Relaxed structures from a DFT study of gaseous ScH2(OH); name: dihydrido(hydroxo)scandium

They can include metastable forms and fragments. An ion may have rearranged or come apart. Learned potentials proposed many of the starting structures.

The neutral form of ScH2(OH) (3 H, 1 O and 1 Sc atoms, singlet), relaxed in ωB97X-D3(BJ):
5
pbc="F F F"
Sc 0.506 -0.124 -0.228
H 1.029 -1.882 -0.344
H 1.58 1.233 -0.845
O -1.132 0.287 0.517
H -1.983 0.485 0.9

The cation of ScH2(OH) (3 H, 1 O and 1 Sc atoms, charge +1, doublet), relaxed in ωB97X-D3(BJ):
5
pbc="F F F"
Sc -0.311 0.592 -0.902
H 1.557 -0.489 -0.654
H 1.727 0.164 -0.286
O -1.248 0.022 0.536
H -1.725 -0.29 1.306

The anion of ScH2(OH) (3 H, 1 O and 1 Sc atoms, charge -1, doublet), relaxed in ωB97X-D3(BJ):
5
pbc="F F F"
Sc 0.606 -0.073 0.133
H 1.11 -1.864 -0.354
H 1.591 1.302 -0.783
O -1.297 0.225 0.199
H -2.01 0.411 0.804

The neutral form of ScH(OH) (2 H, 1 O and 1 Sc atoms, doublet), relaxed in ωB97X-D3(BJ):
4
pbc="F F F"
Sc 0.522 -0.213 -0.826
H -0.9 -0.447 -1.969
O 0.378 0.222 0.973
H 0 0.437 1.822

The cation of ScH(OH) (2 H, 1 O and 1 Sc atoms, charge +1, singlet), relaxed in ωB97X-D3(BJ):
4
pbc="F F F"
Sc 0.583 -0.314 -0.864
H -0.974 -0.343 -1.637
O 0.344 0.189 0.814
H 0.047 0.467 1.687

The anion of ScH(OH) (2 H, 1 O and 1 Sc atoms, charge -1, singlet), relaxed in ωB97X-D3(BJ):
4
pbc="F F F"
Sc 0.429 -0.435 -0.889
H -1.256 -0.337 -1.765
O 0.511 0.206 0.898
H 0.315 0.565 1.757
